Relaxed structures from a DFT study of these cases:
- B in place of one Al atom in the top plane of the Al/Ni-terminated NiAl(110) surface
- B in place of one Al atom 2.1 Å below the Al/Ni-terminated NiAl(110) surface
- B in place of one Al atom 4.2 Å below the Al/Ni-terminated NiAl(110) surface

They can include metastable forms, forms that only their symmetry keeps from distorting, and reference structures, such as a clean host or a free molecule. Many lattices were held, and may come from another functional. Learned potentials proposed many of the starting structures, and made any amorphous part.

A slab (35 Al, 1 B and 36 Ni atoms), relaxed in rev-vdW-DF2 with the first 24 atoms held:
72
Lattice="8.6358 0 0 -2.8786 8.1419 0 0 0 23.7" pbc="T T F"
Ni 0 0 5.5
Al 6.237 0.678 5.5
Ni 3.838 1.357 5.5
Al 1.439 2.035 5.5
Ni -0.96 2.714 5.5
Al 5.277 3.392 5.5
Ni 2.879 4.071 5.5
Al 0.48 4.75 5.5
Ni -1.919 5.428 5.5
Al 4.318 6.106 5.5
Ni 1.919 6.785 5.5
Al -0.48 7.463 5.5
Al 4.318 0 7.535
Ni 1.919 0.678 7.535
Al -0.48 1.357 7.535
Ni 5.757 2.035 7.535
Al 3.358 2.714 7.535
Ni 0.959 3.392 7.535
Al -1.439 4.071 7.535
Ni 4.798 4.75 7.535
Al 2.399 5.428 7.535
Ni 0 6.106 7.535
Al -2.399 6.785 7.535
Ni 3.838 7.463 7.535
Ni -1.911 5.424 9.55
Ni 0.01 0.009 9.552
Al 6.236 0.682 9.561
Ni 3.837 1.357 9.575
Al 1.444 2.044 9.574
Ni -0.957 2.715 9.556
Al 5.279 3.386 9.56
Ni 2.888 4.076 9.573
Al 0.486 4.748 9.573
Al 4.322 6.111 9.561
Ni 1.922 6.785 9.574
Al -0.472 7.462 9.572
Ni 1.93 0.686 11.605
Al -0.476 1.362 11.591
Ni 5.744 2.028 11.603
Al 3.352 2.725 11.617
Ni 0.962 3.405 11.628
Al 7.197 4.064 11.59
Ni 4.805 4.739 11.57
Al 2.402 5.43 11.611
Ni 0.013 6.095 11.618
Al -2.383 6.791 11.575
Ni 3.845 7.481 11.581
Al 1.441 8.127 11.615
Al 4.368 6.123 13.546
Ni 8.627 0.004 13.609
Al 6.219 0.66 13.642
Ni 3.826 1.349 13.611
Al 1.424 2.032 13.644
Ni 7.645 2.696 13.607
Al 5.252 3.394 13.638
Ni 6.703 5.418 13.584
Al -0.495 7.456 13.639
Ni 2.827 4.129 13.727
Al 0.444 4.731 13.676
Ni 1.917 6.711 13.727
B 2.808 5.574 15.17
Ni 4.644 4.784 15.538
Ni 3.749 7.338 15.542
Ni 1.889 0.666 15.573
Ni 5.729 2.026 15.557
Ni 0.93 3.341 15.578
Ni -0.043 6.121 15.57
Al 7.141 4.069 15.744
Al 8.116 1.334 15.756
Al 3.327 2.697 15.759
Al 6.209 6.762 15.756
Al 1.407 8.136 15.761

A slab (35 Al, 1 B and 36 Ni atoms), relaxed in rev-vdW-DF2 with the first 24 atoms held:
72
Lattice="8.6358 0 0 -2.8786 8.1419 0 0 0 23.7" pbc="T T F"
Ni 0 0 5.5
Al 6.237 0.678 5.5
Ni 3.838 1.357 5.5
Al 1.439 2.035 5.5
Ni -0.96 2.714 5.5
Al 5.277 3.392 5.5
Ni 2.879 4.071 5.5
Al 0.48 4.75 5.5
Ni -1.919 5.428 5.5
Al 4.318 6.106 5.5
Ni 1.919 6.785 5.5
Al -0.48 7.463 5.5
Al 4.318 0 7.535
Ni 1.919 0.678 7.535
Al -0.48 1.357 7.535
Ni 5.757 2.035 7.535
Al 3.358 2.714 7.535
Ni 0.959 3.392 7.535
Al -1.439 4.071 7.535
Ni 4.798 4.75 7.535
Al 2.399 5.428 7.535
Ni 0 6.106 7.535
Al -2.399 6.785 7.535
Ni 3.838 7.463 7.535
Ni 0 0.005 9.56
Al 6.235 0.679 9.57
Ni 3.838 1.357 9.572
Al 1.441 2.035 9.57
Ni 7.676 2.709 9.56
Al 5.278 3.388 9.567
Ni 2.883 4.07 9.566
Al 0.481 4.746 9.569
Ni -1.919 5.428 9.558
Al 4.317 6.11 9.569
Ni 1.915 6.786 9.566
Al -0.481 7.468 9.567
Ni 1.931 0.689 11.615
Al -0.48 1.357 11.605
Ni 5.746 2.025 11.616
Al 3.355 2.722 11.607
Ni 0.959 3.378 11.611
Al 7.191 4.064 11.588
Ni 4.794 4.739 11.594
Al 2.399 5.428 11.591
Ni 0.003 6.118 11.594
Al -2.393 6.792 11.588
Ni 3.838 7.478 11.612
Al 1.443 8.135 11.607
Ni 0.015 0.006 13.618
Ni 3.838 1.358 13.601
Ni 7.661 2.708 13.618
Al 0.456 4.743 13.587
Ni -1.919 5.429 13.595
Al 4.341 6.113 13.588
Al 6.241 0.649 13.686
Al 1.436 2.063 13.683
Al 5.272 3.404 13.656
Ni 2.868 4.116 13.668
Ni 1.929 6.739 13.667
Al -0.474 7.452 13.658
B 2.394 5.426 15.274
Ni 1.886 0.655 15.567
Ni 5.788 2.063 15.567
Ni 1.15 3.661 15.579
Ni 4.61 4.796 15.557
Ni 0.197 6.058 15.558
Ni 3.64 7.185 15.582
Al -0.48 1.359 15.739
Al -1.425 4.103 15.747
Al 6.222 6.756 15.746
Al 4.294 0.047 15.751
Al 3.38 2.673 15.751

A slab (35 Al, 1 B and 36 Ni atoms), relaxed in rev-vdW-DF2 with the first 24 atoms held:
72
Lattice="8.6358 0 0 -2.8786 8.1419 0 0 0 23.7" pbc="T T F"
Ni 0 0 5.5
Al 6.237 0.678 5.5
Ni 3.838 1.357 5.5
Al 1.439 2.035 5.5
Ni -0.96 2.714 5.5
Al 5.277 3.392 5.5
Ni 2.879 4.071 5.5
Al 0.48 4.75 5.5
Ni -1.919 5.428 5.5
Al 4.318 6.106 5.5
Ni 1.919 6.785 5.5
Al -0.48 7.463 5.5
Al 4.318 0 7.535
Ni 1.919 0.678 7.535
Al -0.48 1.357 7.535
Ni 5.757 2.035 7.535
Al 3.358 2.714 7.535
Ni 0.959 3.392 7.535
Al -1.439 4.071 7.535
Ni 4.798 4.75 7.535
Al 2.399 5.428 7.535
Ni 0 6.106 7.535
Al -2.399 6.785 7.535
Ni 3.838 7.463 7.535
Ni 3.829 1.353 9.538
Ni -0.958 2.72 9.54
Ni 2.877 4.065 9.541
Ni -1.91 5.432 9.539
Al 6.225 0.71 9.598
Al 1.426 2.025 9.56
Al 5.278 3.392 9.603
Al 0.493 4.76 9.56
Al 4.329 6.075 9.597
Ni 1.944 6.798 9.575
Al -0.48 7.463 9.57
Ni 5.732 8.13 9.575
Al 3.321 2.695 11.544
Al -1.402 4.09 11.545
Al 4.324 0.036 11.597
Ni 1.896 0.666 11.604
Al 8.125 1.375 11.597
Ni 0.959 3.393 11.59
Al 2.429 5.41 11.597
Ni 0.023 6.119 11.604
Al 6.231 6.749 11.597
Ni 3.838 7.463 11.58
Ni 5.71 2.182 11.8
Ni 4.844 4.606 11.796
Al 6.252 0.65 13.607
Ni 3.89 1.487 13.589
Al 1.411 2.044 13.616
Ni 7.553 2.793 13.593
B 5.274 3.397 13.578
Ni 3.005 3.99 13.593
Al 0.508 4.741 13.616
Ni 6.663 5.295 13.59
Al 4.303 6.134 13.606
Ni 1.908 6.791 13.592
Al -0.48 7.464 13.615
Ni -2.868 8.136 13.592
Ni 5.692 2.217 15.298
Ni 4.861 4.573 15.303
Ni 1.894 0.669 15.528
Ni 0.959 3.392 15.541
Ni 0.026 6.116 15.528
Ni 3.839 7.462 15.528
Al 4.33 0.047 15.68
Al 8.111 1.378 15.682
Al 2.443 5.406 15.683
Al 6.226 6.738 15.68
Al 3.308 2.69 15.789
Al -1.389 4.096 15.788

A slab (35 Al, 1 B and 36 Ni atoms), relaxed in rev-vdW-DF2 with the first 24 atoms held:
72
Lattice="8.6358 0 0 -2.8786 8.1419 0 0 0 23.7" pbc="T T F"
Ni 0 0 5.5
Al 6.237 0.678 5.5
Ni 3.838 1.357 5.5
Al 1.439 2.035 5.5
Ni -0.96 2.714 5.5
Al 5.277 3.392 5.5
Ni 2.879 4.071 5.5
Al 0.48 4.75 5.5
Ni -1.919 5.428 5.5
Al 4.318 6.106 5.5
Ni 1.919 6.785 5.5
Al -0.48 7.463 5.5
Al 4.318 0 7.535
Ni 1.919 0.678 7.535
Al -0.48 1.357 7.535
Ni 5.757 2.035 7.535
Al 3.358 2.714 7.535
Ni 0.959 3.392 7.535
Al -1.439 4.071 7.535
Ni 4.798 4.75 7.535
Al 2.399 5.428 7.535
Ni 0 6.106 7.535
Al -2.399 6.785 7.535
Ni 3.838 7.463 7.535
Al 1.409 2.021 9.523
Al 5.31 3.408 9.523
Ni 1.919 6.785 9.532
Al 6.212 0.691 9.568
Ni -0.959 2.713 9.551
Al 0.506 4.737 9.568
Ni -1.897 5.44 9.564
Al 4.311 6.078 9.57
Al -0.472 7.492 9.569
Ni 5.736 8.13 9.564
Ni 3.797 1.483 9.714
Ni 2.922 3.946 9.714
Ni 2.016 0.841 11.568
Al 8.143 1.373 11.572
Ni 5.598 2.101 11.572
B 3.355 2.712 11.557
Ni 1.118 3.326 11.571
Al -1.426 4.054 11.572
Ni 4.7 4.586 11.569
Al 2.385 5.459 11.566
Ni -0.018 6.101 11.582
Al -2.399 6.785 11.569
Ni 3.856 7.469 11.583
Al 1.453 8.109 11.566
Ni 3.792 1.501 13.377
Ni 2.926 3.926 13.377
Al 6.202 0.7 13.586
Al 1.397 2.014 13.633
Ni -0.959 2.713 13.585
Al 5.32 3.413 13.634
Al 0.515 4.727 13.584
Ni -1.893 5.443 13.561
Al 4.31 6.062 13.578
Ni 1.919 6.784 13.592
Al -0.472 7.506 13.578
Ni 5.73 8.126 13.561
Ni 1.911 0.671 15.532
Ni 5.76 2.042 15.537
Ni 0.956 3.386 15.536
Ni 4.806 4.756 15.533
Ni 0.021 6.122 15.493
Ni 3.818 7.446 15.494
Al 4.307 0.039 15.671
Al 8.14 1.34 15.717
Al 3.359 2.714 15.678
Al -1.423 4.087 15.717
Al 2.41 5.388 15.67
Al -2.399 6.785 15.697
